Relaxed surfaces of WNiB2 (Pmma)

Miller indices refer to the conventional cell with roughly a = 3.0 Å, b = 3.1 Å, c = 7.8 Å. A slab's termination, or an adsorbate's site, needn't be the most stable one. Unless it was free, the lattice is the bulk crystal's, which may come from another functional.

A (001) slab (8 B, 4 Ni and 4 W atoms), relaxed in r2SCAN:
16
Lattice="3.0282 0 0 0 3.062 0 0 0 29.6996" pbc="T T F"
B 0.757 1.531 7.767
W 2.271 0 8.116
Ni 0.757 1.531 9.877
B 2.271 0 10.306
B 0.757 0 11.355
Ni 2.271 1.531 11.884
W 0.757 0 13.613
B 2.271 1.531 14.333
B 0.757 1.531 15.367
W 2.271 0 16.086
Ni 0.757 1.531 17.816
B 2.271 0 18.344
B 0.757 0 19.394
Ni 2.271 1.531 19.822
W 0.757 0 21.583
B 2.271 1.531 21.933

A (111) slab (20 B, 10 Ni and 10 W atoms), relaxed in r2SCAN:
40
Lattice="4.3065 0 0 2.1293 8.2832 0 0 0 23.8366" pbc="T T F"
B 5.932 8.055 7.344
B 2.769 3.922 7.539
W 1.664 0.411 7.687
Ni 4.921 4.438 7.674
B 4.931 6.665 7.714
Ni 3.782 2.126 8.014
B 1.663 2.653 8.039
W 2.751 6.085 7.995
B 4.906 3.327 9.418
B 3.794 7.55 9.491
W 5.905 8.216 9.62
Ni 2.766 3.865 9.683
W 4.904 5.582 10.008
Ni 1.647 1.594 10.086
B 3.823 2.107 10.234
B 2.745 6.266 10.215
B 2.758 2.784 11.537
B 5.975 6.976 11.547
Ni 4.9 3.339 11.666
W 3.831 7.647 11.724
W 2.748 5.002 12.113
Ni 3.857 1.027 12.171
B 1.692 1.582 12.299
B 4.911 5.673 12.29
B 0.627 2.259 13.603
B 3.834 6.383 13.622
Ni 2.803 2.771 13.751
W 5.981 7.067 13.829
Ni 1.683 0.501 14.154
W 4.981 4.433 14.216
B 2.785 5.099 14.346
B 3.85 1.039 14.418
B 2.787 1.713 15.797
Ni 0.668 2.24 15.822
W 3.828 6.563 15.841
B 1.648 5.984 16.123
W 2.786 3.954 16.15
Ni 5.964 8.211 16.163
B 1.681 0.444 16.298
B 4.954 4.594 16.493

A (110) slab (20 B, 10 Ni and 10 W atoms), relaxed in r2SCAN:
40
Lattice="4.3065 0 0 0 7.9985 0 0 0 24.4289" pbc="T T F"
B 0.535 7.447 7.367
B 2.705 4.558 7.496
W 2.703 6.732 7.53
Ni 0.561 5.074 7.562
B 3.805 0.648 8.137
B 1.629 3.447 8.294
W 1.619 1.209 8.483
Ni 3.733 2.93 8.452
B 0.597 4.44 9.52
W 0.541 6.741 9.536
B 2.729 7.458 9.55
Ni 2.743 5.021 9.607
W 3.833 1.207 10.539
B 1.673 0.498 10.589
Ni 1.655 2.952 10.586
B 3.826 3.493 10.609
B 2.763 4.489 11.691
Ni 0.629 5.046 11.726
W 2.767 6.762 11.693
B 0.606 7.462 11.698
B 3.844 0.537 12.73
W 1.683 1.236 12.736
Ni 3.821 2.953 12.703
B 1.687 3.509 12.738
B 0.624 4.505 13.82
Ni 2.794 5.047 13.843
B 2.777 7.5 13.84
W 0.617 6.792 13.89
Ni 1.707 2.978 14.822
B 1.721 0.541 14.879
W 3.909 1.257 14.893
B 3.853 3.559 14.909
W 2.831 6.789 15.946
Ni 0.717 5.068 15.976
B 2.821 4.551 16.135
B 0.645 7.35 16.292
W 1.747 1.266 16.899
Ni 3.888 2.924 16.867
B 1.745 3.44 16.933
B 3.915 0.551 17.062

A (013) slab (24 B, 12 Ni and 12 W atoms), relaxed in r2SCAN with the first 16 atoms held:
48
Lattice="3.0282 0 0 0 12.1802 0 0 0 25.5761" pbc="T T F"
B 0.757 0.861 11.391
B 0.757 6.938 11.407
Ni 0.757 4.776 11.558
W 0.757 10.735 11.709
W 2.271 2.487 11.856
Ni 2.271 8.445 12.008
B 2.271 0.18 12.174
B 2.271 6.283 12.159
B 0.757 3.171 13.402
B 0.757 9.247 13.417
Ni 0.757 7.086 13.569
W 0.757 0.864 13.72
W 2.271 4.796 13.867
Ni 2.271 10.754 14.018
B 2.271 2.489 14.185
B 2.271 8.592 14.17
B 0.757 8.531 7.254
B 2.271 7.876 7.496
B 0.757 2.427 7.582
Ni 0.757 0.346 7.762
B 2.271 1.767 7.764
W 0.757 6.245 7.82
W 2.271 10.127 7.838
Ni 2.271 3.863 8.075
B 0.757 4.668 9.374
B 0.757 10.693 9.417
W 0.757 8.352 9.56
Ni 0.757 2.545 9.684
W 2.271 0.169 9.854
Ni 2.271 6.164 10.042
B 2.271 4.007 10.171
B 2.271 9.984 10.159
B 0.757 5.546 15.418
B 0.757 11.524 15.405
Ni 0.757 9.366 15.534
W 0.757 3.181 15.722
Ni 2.271 0.805 15.892
W 2.271 7.179 16.016
B 2.271 4.837 16.159
B 2.271 10.863 16.202
Ni 0.757 11.668 17.501
W 0.757 5.404 17.738
B 0.757 1.584 17.812
Ni 2.271 3.005 17.814
W 2.271 9.286 17.756
B 2.271 0.924 17.994
B 0.757 7.655 18.08
B 2.271 6.999 18.322
